Relaxed point defects in CaPtSiO5 (P-1)

Each is one defect in a periodic cell, named by the atoms that it adds and removes. Nearby atoms may have rearranged, and its site needn't be the most stable one. Unless it was free, the lattice is the bulk crystal's, which may come from another functional.

One O vacancy (Ca10O49Pt10Si10), relaxed in r2SCAN:
79
Lattice="-0.0119 7.9429 -6.4271 0.5938 8.1222 6.4264 10.3348 21.5989 12.8532" pbc="T T T"
Si 3.136 15.059 -1.714
O 2.039 11.987 -1.538
O 1.736 14.69 -0.949
O 0.557 9.642 -0.549
Pt 2.182 10.726 -0.016
Pt 0.593 16.063 -0.004
O 2.244 17.089 0.561
O 1.012 12.106 0.894
O 4.789 17.409 0.992
Ca 0.492 3.042 1.368
Ca 2.686 13.77 1.374
O 2.38 9.505 1.509
O 0.758 14.8 1.492
Si 1.257 6.433 1.58
Si 3.384 17.072 1.76
O 1.367 5 2.368
O 0.779 7.599 2.624
O 3.41 15.689 2.666
O 2.904 18.337 2.677
O 4.443 12.887 2.764
Pt 1.383 9.431 3.195
Pt 3.59 20.17 3.153
Pt 5.076 14.698 3.419
O 2.012 11.258 3.712
O 4.24 22.008 3.689
O 3.074 8.553 3.932
O 1.457 13.909 3.9
O 5.787 16.528 3.873
O 5.252 19.225 3.907
Si 1.542 12.479 4.684
Si 5.338 17.824 4.751
Ca 2.343 15.83 4.946
O 6.393 25.449 4.946
Ca 3.919 10.509 4.974
Ca 6.043 21.168 5.056
O 3.937 17.449 5.513
O 7.705 22.81 5.533
O 2.773 12.508 5.766
O 6.485 17.815 5.933
O 4.863 23.131 5.919
Pt 4.415 13.613 6.188
Pt 6.527 24.175 6.461
O 6.075 14.638 6.842
O 8.187 25.233 6.949
O 4.426 19.911 6.951
O 3.19 14.96 7.12
O 6.964 20.22 7.369
O 4.522 12.327 7.842
Ca 6.976 27.237 7.782
Ca 4.841 16.504 7.853
Ca 8.547 21.862 7.889
O 6.595 22.918 7.976
Si 9.356 25.224 8.113
Si 5.566 19.861 8.151
O 5.67 18.427 8.934
O 9.442 23.793 8.898
O 7.824 29.151 8.864
O 6.695 15.702 9.107
O 8.852 26.43 9.094
Pt 7.363 17.533 9.642
Pt 9.508 28.261 9.618
O 8.059 19.353 10.156
O 10.181 30.074 10.17
O 7.452 21.985 10.358
O 9.626 32.706 10.364
Si 7.564 20.557 11.142
Si 9.694 31.278 11.167
O 10.164 22.861 11.344
O 8.525 28.218 11.327
Ca 8.258 23.927 11.53
Ca 10.455 34.618 11.496
O 6.152 20.237 11.89
O 9.909 25.609 11.934
O 8.703 20.533 12.33
Pt 8.733 26.982 12.851
O 10.374 28.06 13.324
O 9.205 22.982 13.782
O 8.918 25.704 14.349
Si 7.775 22.645 14.507
